Relaxed crystal structures

ThCo3 (R-3m), relaxed in r2SCAN:
{"group": "R-3m", "cell": {"a": 4.919, "c": 26.098}, "sites": [["Th", "3a", 0, 0, 0], ["Th", "6c", 0, 0, 0.1367], ["Co", "3b", 0, 0, 0.5], ["Co", "6c", 0, 0, 0.3322], ["Co", "18h", 0.4989, 0.5011, 0.0789]]}

ThCo3 (Cmcm), relaxed in r2SCAN:
{"group": "Cmcm", "cell": {"a": 5.197, "b": 12.226, "c": 4.063}, "sites": [["Th", "4c", 0, 0.2005, 0.25], ["Co", "4c", 0, 0.5833, 0.25], ["Co", "8g", 0.2299, 0.9311, 0.25]]}

ThCo3 (Cmcm), no spin, relaxed in r2SCAN:
{"group": "Cmcm", "cell": {"a": 5.863, "b": 11.136, "c": 3.702}, "sites": [["Th", "4c", 0, 0.2108, 0.25], ["Co", "4c", 0, 0.5714, 0.25], ["Co", "8g", 0.209, 0.9348, 0.25]]}

ThCo3 (P21/m), relaxed in r2SCAN:
{"group": "P2_1/m", "cell": {"a": 5.233, "b": 4.027, "c": 6.557, "beta": 111.17}, "sites": [["Th", "2e", 0.1961, 0.25, 0.402], ["Co", "2e", 0.5979, 0.25, 0.1675], ["Co", "2e", 0.1408, 0.25, 0.8976], ["Co", "2e", 0.6606, 0.25, 0.8414]]}

ThCo3 (Pnma), relaxed in r2SCAN:
{"group": "Pnma", "cell": {"a": 6.829, "b": 3.933, "c": 9.782}, "sites": [["Th", "4c", 0.3406, 0.25, 0.37], ["Co", "4c", 0.3014, 0.25, 0.0909], ["Co", "4c", 0.8477, 0.25, 0.8155], ["Co", "4c", 0.5093, 0.25, 0.8972]]}

ThCo3 (Cmcm), relaxed in r2SCAN:
{"group": "Cmcm", "cell": {"a": 4.049, "b": 16.498, "c": 3.99}, "sites": [["Th", "4c", 0, 0.1048, 0.25], ["Co", "4c", 0, 0.3223, 0.25], ["Co", "4c", 0, 0.4659, 0.25], ["Co", "4c", 0, 0.7509, 0.25]]}

ZrCo3 (Cmcm), relaxed in r2SCAN:
{"group": "Cmcm", "cell": {"a": 3.901, "b": 8.95, "c": 6.263}, "sites": [["Zr", "4c", 0, 0.0784, 0.25], ["Co", "4c", 0, 0.7962, 0.25], ["Co", "8f", 0, 0.3673, 0.055]]}

LaCo3 (Pnma), relaxed in r2SCAN:
{"group": "Pnma", "cell": {"a": 6.618, "b": 4.009, "c": 10.41}, "sites": [["La", "4c", 0.3465, 0.25, 0.3796], ["Co", "4c", 0.3191, 0.25, 0.1037], ["Co", "4c", 0.8186, 0.25, 0.794], ["Co", "4c", 0.501, 0.25, 0.9091]]}

ThCo3 (R-3m), relaxed in r2SCAN:
{"group": "R-3m", "cell": {"a": 4.052, "c": 14.358}, "sites": [["Th", "3a", 0, 0, 0], ["Co", "3b", 0, 0, 0.5], ["Co", "6c", 0, 0, 0.1939]]}
